Relaxed surfaces of Au2Pd7O10 (I41)

Miller indices refer to the conventional cell with roughly a = 9.7 Å, c = 10.7 Å. A slab's termination, or an adsorbate's site, needn't be the most stable one. Unless it was free, the lattice is the bulk crystal's, which may come from another functional.

A (132) slab (16 Au, 80 O and 56 Pd atoms), relaxed in r2SCAN with the first 76 atoms held:
152
Lattice="8.6594 0 0 4.0948 21.6472 0 0 0 23.5877" pbc="T T F"
O 1.79 0.363 9.805
O 3.949 2.526 9.83
O 6.093 4.687 9.834
O 8.242 6.868 9.806
O 1.717 9.027 9.83
O 3.875 11.164 9.817
O 5.998 13.334 9.786
O 8.114 15.512 9.807
O 10.263 17.655 9.819
O 12.402 19.848 9.799
Pd 8.474 8.767 10.45
Au 9.477 14.157 10.421
Pd 10.497 19.585 10.441
Pd 8.534 0.089 10.473
Au 5.349 1.158 10.51
Pd 2.034 2.271 10.486
Pd 7.438 3.333 10.505
Pd 4.201 4.446 10.494
Pd 9.613 5.539 10.469
Pd 6.349 6.58 10.513
Pd 5.185 9.804 10.484
Au 10.655 10.947 10.45
Pd 7.343 12.026 10.461
Au 6.219 15.191 10.481
Pd 11.663 16.34 10.484
Pd 8.381 17.389 10.496
Pd 5.105 18.506 10.486
Pd 7.24 20.641 10.462
O 8.794 1.981 11.144
O 2.301 4.177 11.136
O 4.459 6.322 11.121
O 8.719 10.668 11.135
O 10.856 12.836 11.13
O 6.468 17.138 11.146
O 8.611 19.311 11.116
O 10.767 21.446 11.129
O 6.589 8.483 11.155
O 4.329 14.973 11.153
O 9.304 5.781 12.433
O 7.049 12.294 12.446
O 5.023 1.474 12.476
O 7.181 3.61 12.464
O 2.761 7.958 12.453
O 4.91 10.102 12.465
O 9.19 14.457 12.451
O 11.35 16.62 12.476
O 4.834 18.781 12.481
O 6.984 20.962 12.452
Pd 3.121 1.214 13.096
Pd 8.491 2.25 13.13
Au 5.301 3.394 13.096
Pd 1.99 4.473 13.108
Au 4.123 6.603 13.068
Au 9.525 7.638 13.128
Pd 6.309 8.787 13.131
Pd 3.027 9.836 13.143
Pd 8.411 10.953 13.133
Pd 5.143 12.032 13.087
Pd 10.546 13.087 13.108
Pd 7.275 14.183 13.119
Pd 9.435 16.365 13.133
Pd 11.602 18.54 13.14
Pd 8.355 19.632 13.116
Au 4.091 15.252 13.157
Pd 6.18 17.426 13.152
Pd 5.09 20.674 13.159
O 1.236 0.929 13.801
O 3.366 3.115 13.782
O 5.503 5.282 13.777
O 7.635 7.42 13.799
O 9.774 9.585 13.792
O 3.257 11.758 13.762
O 5.414 13.893 13.775
O 7.535 16.074 13.79
O 9.701 18.271 13.782
O 11.86 20.416 13.767
O 0.751 1.429 7.029
O 5.062 5.711 7.125
O 9.147 18.435 7.117
O 11.545 20.961 7.087
O 2.921 3.54 7.182
O 7.2 7.886 7.205
O 9.303 10.047 7.158
O 2.814 12.188 7.247
O 4.925 14.381 7.237
O 6.956 16.573 7.192
Au 6.189 21.628 7.544
Au 2.018 8.693 7.693
Au 7.55 1.119 7.806
Pd 4.257 2.281 7.808
Pd 1.054 3.281 7.834
Pd 6.355 4.448 7.801
Pd 3.179 5.437 7.791
Pd 8.517 6.593 7.796
Pd 5.304 7.59 7.799
Pd 4.107 10.885 7.843
Pd 6.22 13.079 7.823
Pd 10.451 17.291 7.835
Au 7.337 18.399 7.829
Pd 4.119 19.725 7.767
Pd 7.446 9.751 7.879
Pd 9.596 11.911 7.883
Pd 3.078 14.058 7.936
Pd 5.164 16.285 7.86
O 3.39 7.35 8.281
O 5.645 0.924 8.501
O 7.763 3.073 8.474
O 1.254 5.214 8.463
O 5.503 9.507 8.482
O 7.644 11.702 8.471
O 9.82 13.816 8.48
O 3.255 16.003 8.513
O 5.387 18.241 8.484
O 7.501 20.334 8.456
O 8.22 2.592 15.117
O 1.709 4.759 15.131
O 3.837 6.905 15.104
O 8.135 11.185 15.128
O 10.258 13.386 15.103
O 3.71 15.553 15.117
O 5.864 17.67 15.126
O 8.094 19.95 15.106
O 6.099 0.431 15.247
O 5.983 9.04 15.155
Pd 4.036 8.855 15.741
Pd 8.314 13.128 15.724
Pd 10.427 15.327 15.677
Au 3.942 17.487 15.732
Au 4.166 0.198 15.788
Pd 1.051 1.31 15.785
Pd 6.316 2.354 15.796
Pd 3.091 3.404 15.819
Pd 8.438 4.518 15.763
Pd 5.271 5.533 15.777
Pd 1.913 6.68 15.792
Pd 9.513 9.832 15.837
Pd 6.204 11.001 15.755
Pd 2.972 11.984 15.773
Pd 7.23 16.299 15.778
Pd 9.433 18.6 15.776
Au 11.487 20.619 15.826
Au 7.356 7.692 15.991
O 6.568 4.249 16.397
O 2.178 8.557 16.445
O 4.299 10.722 16.406
O 6.539 12.786 16.389
O 8.57 15.027 16.374
O 10.685 17.207 16.374
O 2.335 0.13 16.476
O 4.42 2.112 16.465
O 4.054 19.284 16.511
O 8.732 6.356 16.553

A (101) slab (8 Au, 40 O and 28 Pd atoms), relaxed in r2SCAN with the first 29 atoms held:
76
Lattice="8.6594 0 0 3.306 8.0035 0 0 0 28.2475" pbc="T T F"
O 4.516 0.153 11.439
Pd 6.402 0.857 11.625
O 8.307 1.527 11.804
Pd 7.566 6.213 12.01
O 3.455 2.9 12.175
O 7.256 4.296 12.499
Pd 3.145 0.97 12.674
O 2.411 5.666 12.87
Pd 4.301 6.302 13.049
O 6.195 7.039 13.246
Au 2.076 3.771 13.395
O 6.672 0.41 13.558
Pd 8.534 1.098 13.763
O 1.79 1.795 13.95
O 5.587 3.148 14.298
Au 7.477 3.842 14.429
O 9.373 4.551 14.662
Au 5.349 1.196 14.828
O 4.542 5.906 15.017
Pd 6.427 6.641 15.211
O 8.329 7.289 15.39
Pd 4.262 3.984 15.569
O 8.794 0.671 15.724
Pd 2.034 1.36 15.929
O 3.949 2.044 16.099
Pd 3.137 6.738 16.243
O 7.727 3.429 16.444
Pd 9.639 4.105 16.611
O 2.863 4.811 16.789
O 3.587 7.619 7.141
Au 2.104 0.444 7.176
O 4.017 0.731 7.528
Au 3.515 5.67 7.734
O 7.999 2.377 7.909
Pd 9.811 3.057 8.047
O 3.092 3.747 8.229
Pd 7.652 0.47 8.444
O 6.816 5.114 8.584
Pd 8.572 5.899 8.792
O 10.425 6.629 9.02
Pd 6.601 3.189 9.105
Pd 4.277 0.521 9.427
O 5.759 7.802 9.516
O 6.205 1.269 9.626
Pd 5.46 5.872 9.848
O 1.376 2.626 10.098
Au 3.31 3.333 10.196
O 5.189 3.963 10.305
Pd 1.072 0.662 10.631
O 8.921 5.374 10.785
Pd 10.782 6.108 10.934
O 4.046 6.722 11.098
Pd 8.626 3.456 11.31
Pd 7.428 1.478 16.981
O 6.677 6.21 17.175
Au 8.639 6.862 17.374
O 10.497 7.57 17.51
Pd 6.35 4.277 17.684
O 2.264 0.995 17.898
Pd 4.16 1.646 18.107
O 6.053 2.33 18.206
Pd 5.262 7.095 18.454
O 9.83 3.68 18.592
Pd 3.091 4.371 18.786
O 4.983 5.126 18.884
Pd 0.813 1.747 19.137
O 8.928 6.32 19.274
O 3.996 7.898 19.664
Pd 8.38 4.487 19.759
O 4.377 1.214 20.036
Pd 6.293 1.901 20.205
O 8.095 2.583 20.353
Au 7.269 7.307 20.435
O 3.398 4.048 20.652
Pd 5.213 4.603 20.826
O 7.026 5.362 20.978

A (121) slab (12 Au, 60 O and 42 Pd atoms), relaxed in r2SCAN with the first 42 atoms held:
114
Lattice="8.6594 0 0 -1.2586 14.3402 0 0 0 26.874" pbc="T T F"
Au 7.429 1.987 11.176
O 4.421 5.051 11.338
O 7.071 11.176 11.541
Pd 4.037 14.24 11.609
O 2.281 2.924 11.744
Au 7.349 13.178 11.797
O 4.936 9.05 11.916
Pd 1.879 12.06 12.041
O 0.149 0.819 12.117
Pd 5.168 11.035 12.199
O 2.787 6.911 12.347
O 5.413 13.03 12.522
O 0.643 4.787 12.741
Pd 3.043 8.898 12.664
Pd 6.307 7.866 12.814
O 3.283 10.886 12.944
Pd 0.895 6.796 13.039
O 7.143 2.656 13.116
Pd 4.132 5.704 13.256
O 1.153 8.756 13.31
Pd 7.387 4.657 13.433
O 5.001 0.53 13.509
Au 2.043 3.568 13.662
O 7.654 6.65 13.72
Pd 5.228 2.51 13.823
O 1.604 12.719 13.933
Pd 8.498 1.431 14.014
O 5.488 4.493 14.133
Pd 3.096 0.391 14.188
O -0.545 10.61 14.317
Pd 5.105 13.679 14.432
O 3.366 2.347 14.521
Pd -0.279 12.583 14.648
O 5.998 8.466 14.699
Pd 3.003 11.549 14.83
O 1.21 0.246 14.902
Au 6.219 10.42 15.039
O 3.875 6.338 15.13
Au 0.817 9.392 15.171
O 6.468 12.456 15.333
O 1.717 4.241 15.536
Pd 7.343 7.305 15.604
O 7.09 5.465 7.177
O 4.854 3.787 7.503
Au 5.305 5.639 7.943
O 2.861 1.601 8.016
Pd -0.277 4.504 8.103
Pd 3.124 3.593 8.302
O 5.689 7.524 8.311
O -0.512 13.794 8.418
O 3.366 5.587 8.549
O 5.981 11.68 8.747
Pd 1.021 1.416 8.756
Pd 4.143 0.44 8.853
O 1.222 3.421 8.986
Pd 6.274 13.649 9.099
Pd 0.79 12.639 9.247
O 7.76 1.29 9.332
O 3.847 9.578 9.266
O 1.702 7.465 9.53
Au 7.346 10.459 9.537
Pd 4.132 11.531 9.518
O 4.325 13.554 9.714
Pd 1.968 9.408 9.871
O -0.424 5.303 9.979
Pd 5.184 8.329 9.96
O 2.19 11.418 10.137
Pd -0.156 7.316 10.214
O 6.072 3.205 10.333
Pd 3.031 6.28 10.375
O 0.054 9.267 10.389
Pd 6.354 5.174 10.7
O 3.938 1.058 10.76
Pd 0.964 4.13 10.839
O 6.58 7.173 10.927
Au 4.174 3.021 11.053
O 0.565 13.248 11.147
O 4.318 10.317 15.571
Au 1.986 6.251 15.784
O 8.266 2.154 15.869
Pd 5.148 5.147 16.064
O 2.164 8.22 16.122
Pd -0.203 4.133 16.174
O 4.907 14.243 16.393
O 0.058 6.113 16.519
O 2.661 12.153 16.74
Pd 0.965 0.986 16.816
Pd 6.478 1.875 16.78
O 6.581 3.964 16.971
O 0.515 10.086 17.098
Pd 3.035 14.104 17.174
Pd 6.25 13.056 17.328
Pd 0.731 12.094 17.415
O 6.978 8.027 17.474
Pd 7.257 10.006 17.84
Au 4.051 11.035 17.831
O 1.061 14.066 17.774
O 4.779 5.954 17.91
O 5.025 1.416 18.014
Au 3.758 2.861 18.148
O 2.371 4.2 18.147
Pd 1.968 8.968 18.058
Pd 5.085 7.952 18.224
O 7.568 11.942 18.203
Pd -0.362 6.893 18.472
O 0.606 1.797 18.663
Pd 2.838 6.009 18.671
O 5.434 9.878 18.681
Pd 6.245 4.803 18.834
Au 0.617 3.835 19.038
O 3.265 7.911 19.012
Pd 2.225 1.084 19.465
O 0.926 5.824 19.451
O 7.474 3.744 19.797

A (130) slab (16 Au, 80 O and 56 Pd atoms), relaxed in r2SCAN with the first 67 atoms held:
152
Lattice="10.701 0 0 -5.3505 15.2245 0 0 0 26.4763" pbc="T T F"
Au 0.02 0.051 11.698
O 1.362 1.527 11.733
O 4.007 1.502 11.72
O 6.681 1.516 11.702
O 9.354 1.535 11.703
Pd 5.329 3.045 11.716
O -1.347 4.554 11.729
O 1.362 4.563 11.698
O 4.007 4.587 11.711
O 6.681 4.573 11.73
Au 0.02 6.039 11.734
Pd 5.334 6.115 11.728
O -1.345 7.598 11.722
O 1.328 7.599 11.703
O 4.037 7.63 11.711
O 6.682 7.617 11.736
Pd 0.005 9.122 11.742
O -1.335 10.65 11.693
O 1.341 10.635 11.723
O 4.016 10.664 11.738
O 6.691 10.68 11.708
Pd -0.003 12.171 11.675
Pd 5.355 12.193 11.689
O -4.022 13.715 11.729
O -1.313 13.684 11.72
O 1.332 13.698 11.696
O 4.006 13.716 11.71
Pd -0.016 15.199 11.704
Pd 5.348 9.143 11.757
Pd 2.673 1.481 13.246
Pd 8.031 1.496 13.225
Pd 2.659 4.579 13.213
Au 2.695 7.594 13.187
Pd -2.678 10.698 13.23
Pd 2.653 13.702 13.238
Au 8.045 4.585 13.289
Pd 8.01 7.6 13.263
Pd 2.68 10.684 13.251
O 9.366 1.515 14.738
Pd -0.003 3.037 14.719
Pd 5.355 3.058 14.734
O 1.332 4.563 14.74
Pd -0.016 6.065 14.749
Au 5.37 6.141 14.743
O 1.331 7.606 14.746
O 4.004 7.625 14.748
O 6.712 10.653 14.743
O -4.022 13.689 14.748
Pd 5.348 0.008 14.802
O 1.341 1.5 14.768
O 4.016 1.53 14.783
O 6.691 1.545 14.753
O -1.313 4.55 14.765
O 4.006 4.582 14.755
O 6.679 4.58 14.774
O -1.343 7.592 14.765
O 6.712 7.617 14.778
Pd -0.022 9.135 14.761
O 4.004 10.644 14.773
O -1.343 10.677 14.756
O 1.331 10.663 14.775
Au 5.37 12.128 14.779
Pd -0.016 12.205 14.773
O -1.313 13.72 14.756
O 1.332 13.707 14.781
O 4.006 13.688 14.767
Pd -5.346 15.212 14.787
Pd 2.462 2.023 7.246
Pd 3.039 9.948 7.16
Pd -2.846 14.521 7.227
O 0.838 7.606 7.611
Pd 2.116 12.294 7.749
Au 2.629 7.528 8.326
Au -0.134 9.182 8.488
O 1.463 10.496 8.45
Pd -0.079 6.11 8.577
O -1.415 7.63 8.6
O 3.965 13.657 8.626
O -1.471 13.86 8.573
O 6.677 1.497 8.658
O 9.374 1.539 8.665
O 4.018 1.567 8.69
O 6.722 4.491 8.726
O 1.3 4.574 8.658
O 6.768 7.58 8.681
O 6.716 10.683 8.703
O -4.082 13.706 8.71
Au -0.018 15.213 8.707
Pd 5.267 15.211 8.718
O 1.254 1.524 8.795
Pd -0.011 3.072 8.835
Pd 5.386 3.052 8.816
O 4.114 4.575 8.758
O 4.137 10.571 8.823
Pd 5.36 12.152 8.766
O -1.25 4.568 8.855
Pd 5.513 6.025 8.89
Pd 5.524 9.106 8.874
O 1.21 13.654 8.871
O -1.154 10.773 8.97
O 4.361 7.556 9.13
Au 8.039 1.491 10.131
Pd 2.665 4.61 10.116
Pd -2.661 7.621 10.135
Pd -2.639 10.642 10.137
Pd 2.658 1.523 10.225
Pd 8.045 4.574 10.173
Pd 2.676 10.579 10.193
Au -2.672 13.731 10.229
Pd 2.667 13.732 10.169
Au -2.691 13.597 16.245
Pd 8.017 1.572 16.275
Pd 2.664 1.672 16.342
Pd 2.682 4.609 16.333
Pd -2.671 7.623 16.337
Pd 2.702 7.592 16.319
Pd -2.679 10.654 16.3
Au 2.713 10.67 16.346
Pd 2.647 13.711 16.305
O -1.176 4.586 17.551
Pd 0.066 6.086 17.634
Pd 0.044 9.063 17.618
Pd 5.385 9.205 17.617
Pd 0.034 0.026 17.681
Pd 4.442 0.062 17.705
O 9.42 1.556 17.713
Pd 0.073 3.077 17.672
Au 5.403 3.26 17.705
O 6.7 4.771 17.723
Pd 5.384 6.239 17.726
O -1.252 7.585 17.688
O 1.338 7.588 17.717
O 4.107 7.704 17.662
O 6.687 7.718 17.739
O -1.271 10.563 17.72
O 6.654 10.71 17.704
Au 0.051 12.067 17.716
Pd 5.359 12.197 17.714
O -4.036 13.707 17.743
O 1.323 1.541 17.787
O 6.65 1.654 17.756
O 3.999 1.914 17.789
O 1.366 4.581 17.775
O 4.06 4.728 17.773
O 1.389 10.577 17.838
O 4.059 10.689 17.802
O -1.369 13.411 17.76
O 1.26 13.71 17.796
O 4.046 13.728 17.753
Au 8.22 4.149 19.09
Pd 2.671 14.04 19.247
Pd 8.043 1.478 19.301
